Relaxed surfaces of Pd20Ge8AgTe6Ir (Cm)

Miller indices refer to the conventional cell with roughly a = 6.7 Å, b = 11.7 Å, c = 16.6 Å, beta = 102.4°. A slab's termination, or an adsorbate's site, needn't be the most stable one. Unless it was free, the lattice is the bulk crystal's, which may come from another functional.

A (001) slab (1 Ag, 8 Ge, 1 Ir, 20 Pd and 6 Te atoms), relaxed in r2SCAN with the first 14 atoms held:
36
Lattice="6.7132 0 0 3.3566 5.8468 0 0 0 29.434" pbc="T T F"
Pd 5.829 1.572 13.048
Pd 2.472 4.274 13.048
Pd 1.796 0 13.133
Ge 3.366 1.945 13.078
Ge 6.723 3.902 13.078
Pd 4.122 0 14.785
Ge 6.671 0 14.825
Pd 8.012 2.316 14.812
Pd 4.655 3.531 14.812
Ge 3.351 1.955 16.45
Ge 6.708 3.892 16.45
Pd 1.783 0 16.463
Pd 5.816 1.584 16.606
Pd 2.459 4.263 16.606
Te 0.13 0 7.299
Ag 4.06 0 7.861
Pd 8.011 2.281 8.117
Pd 4.654 3.566 8.117
Pd 1.885 0 9.603
Pd 5.748 1.489 9.596
Ge 3.322 2.037 9.63
Ge 6.679 3.81 9.63
Pd 9.105 4.357 9.596
Ge 0.03 0 11.32
Pd 1.341 2.279 11.336
Pd 4.698 3.568 11.336
Pd 4.049 0 11.4
Pd 3.948 0 18.142
Pd 1.433 2.167 18.263
Pd 4.789 3.679 18.263
Te 6.669 0 18.714
Te 3.536 2.035 20.006
Te 6.893 3.812 20.006
Ir 5.057 0 20.682
Te 6.328 1.39 22.489
Te 2.971 4.457 22.489
